Relaxed crystal structures

Nd2Si2O7 (P21/c), relaxed in r2SCAN:
{"group": "P2_1/c", "cell": {"a": 6.681, "b": 6.738, "c": 12.8, "beta": 108.46}, "sites": [["Nd", "4e", 0.0306, 0.1061, 0.3606], ["Nd", "4e", 0.3613, 0.1854, 0.1576], ["Si", "4e", 0.2055, 0.5745, 0.393], ["Si", "4e", 0.3948, 0.6743, 0.0852], ["O", "4e", 0.0022, 0.7178, 0.3358], ["O", "4e", 0.1619, 0.1071, 0.9634], ["O", "4e", 0.2231, 0.007, 0.5494], ["O", "4e", 0.2892, 0.504, 0.2928], ["O", "4e", 0.3034, 0.6738, 0.657], ["O", "4e", 0.3811, 0.0828, 0.3438], ["O", "4e", 0.4011, 0.7139, 0.4711]]}

Ca2V2O7 (P-1), relaxed in r2SCAN:
{"group": "P-1", "cell": {"a": 6.662, "b": 6.943, "c": 7.023, "alpha": 85.81, "beta": 63.82, "gamma": 82.68}, "sites": [["Ca", "2i", 0.2361, 0.4482, 0.2375], ["Ca", "2i", 0.244, 0.841, 0.8292], ["V", "2i", 0.2246, 0.9493, 0.3447], ["V", "2i", 0.3021, 0.3334, 0.7338], ["O", "2i", 0.0384, 0.9044, 0.6299], ["O", "2i", 0.1403, 0.1807, 0.9213], ["O", "2i", 0.1555, 0.4464, 0.6037], ["O", "2i", 0.2546, 0.7862, 0.1711], ["O", "2i", 0.3643, 0.5061, 0.8604], ["O", "2i", 0.3885, 0.1295, 0.238], ["O", "2i", 0.4524, 0.8, 0.4364]]}

Ba2Sb2O7 (Imma), relaxed in r2SCAN:
{"group": "Imma", "cell": {"a": 7.689, "b": 10.618, "c": 7.989}, "sites": [["Ba", "4a", 0, 0, 0], ["Ba", "4c", 0.25, 0.25, 0.25], ["Sb", "4b", 0, 0, 0.5], ["Sb", "4d", 0.25, 0.25, 0.75], ["O", "4e", 0, 0.25, 0.8453], ["O", "8h", 0, 0.0881, 0.2927], ["O", "16j", 0.1964, 0.1197, 0.5763]]}

Ba2Ta2O7 (Cmcm), relaxed in r2SCAN:
{"group": "Cmcm", "cell": {"a": 4.042, "b": 27.365, "c": 5.882}, "sites": [["Ba", "4c", 0, 0.2962, 0.25], ["Ba", "4c", 0, 0.5528, 0.25], ["Ta", "4c", 0, 0.1614, 0.25], ["Ta", "4c", 0, 0.9436, 0.25], ["O", "4a", 0, 0, 0], ["O", "4c", 0, 0.45, 0.25], ["O", "4c", 0, 0.6518, 0.25], ["O", "8f", 0, 0.1012, 0.5022], ["O", "8f", 0, 0.2071, 0.022]]}

Ba2Sb2O7 (Cmcm), relaxed in r2SCAN:
{"group": "Cmcm", "cell": {"a": 4.063, "b": 27.915, "c": 5.847}, "sites": [["Ba", "4c", 0, 0.2898, 0.25], ["Ba", "4c", 0, 0.5523, 0.25], ["Sb", "4c", 0, 0.1557, 0.25], ["Sb", "4c", 0, 0.9451, 0.25], ["O", "4a", 0, 0, 0], ["O", "4c", 0, 0.4516, 0.25], ["O", "4c", 0, 0.647, 0.25], ["O", "8f", 0, 0.0984, 0.4893], ["O", "8f", 0, 0.2027, 0.0177]]}
